Relaxed point defects in InNi3Hf3Pt9 (P-6m2)

Each is one defect in a periodic cell, named by the atoms that it adds and removes. Nearby atoms may have rearranged, and its site needn't be the most stable one. Unless it was free, the lattice is the bulk crystal's, which may come from another functional.

One Hf vacancy (Hf8In3Ni9Pt27, net moment 6 μB), relaxed in r2SCAN:
47
Lattice="8.4152 4.8585 0 -8.4152 4.8585 0 28.0505 0 9.0338" pbc="T T T"
Ni -1.534 0.886 0
Ni 1.538 0.894 0.005
Ni -2.805 3.087 0
Ni 2.81 3.08 0.005
In -5.636 3.254 0
In 0.026 3.254 0
Ni -4.348 5.743 0.005
Ni 4.339 5.744 0
In -2.805 8.067 0
Pt 4.175 2.41 2.201
Pt 7.03 2.421 2.187
Pt 9.802 2.419 2.187
Hf 2.806 4.838 2.25
Pt -0.001 4.877 2.187
Pt 5.613 4.874 2.177
Hf 8.433 4.87 2.25
Pt 11.219 4.896 2.201
Hf 14.007 4.868 2.25
Pt 4.219 7.278 2.177
Pt 6.998 7.282 2.177
Pt 9.851 7.269 2.201
Pt 11.22 1.645 4.517
Hf 14.025 1.619 4.509
Pt 16.853 1.653 4.515
Pt 15.45 4.036 4.517
Pt 18.215 4.012 4.519
Pt 9.858 4.051 4.519
Pt 12.582 4.051 4.515
Pt 14.003 6.512 4.519
Hf 16.83 6.478 4.525
Pt 12.641 8.871 4.515
Pt 15.406 8.894 4.517
Pt 18.265 2.41 6.833
Pt 21.005 2.411 6.833
Hf 19.634 4.838 6.784
Hf 14.008 4.87 6.784
Pt 22.442 4.877 6.847
Hf 25.264 4.868 6.784
Pt 28.051 4.896 6.833
Pt 21.053 7.277 6.847
Pt 23.826 7.28 6.847
Pt 23.857 2.424 6.857
Pt 16.828 4.874 6.857
Pt 18.221 7.278 6.857
Ni 26.789 5.743 9.028
Ni 29.318 5.753 9.028
Ni 28.045 7.938 9.028
